Relaxed crystal structures

SrPdIn4 (Cmcm), relaxed in r2SCAN+rVV10:
{"group": "Cmcm", "cell": {"a": 4.559, "b": 17.094, "c": 7.46}, "sites": [["Sr", "4c", 0, 0.3764, 0.25], ["Pd", "4c", 0, 0.7251, 0.25], ["In", "4a", 0, 0, 0], ["In", "4c", 0, 0.5693, 0.25], ["In", "8f", 0, 0.1846, 0.0509]]}

Ni2In9 (P6/mmm), relaxed in r2SCAN+rVV10:
{"group": "P6/mmm", "cell": {"a": 8.616, "c": 4.243}, "sites": [["Ni", "2c", "1/3", "2/3", 0], ["In", "3f", 0.5, 0, 0], ["In", "6m", 0.2043, 0.4086, 0.5]]}
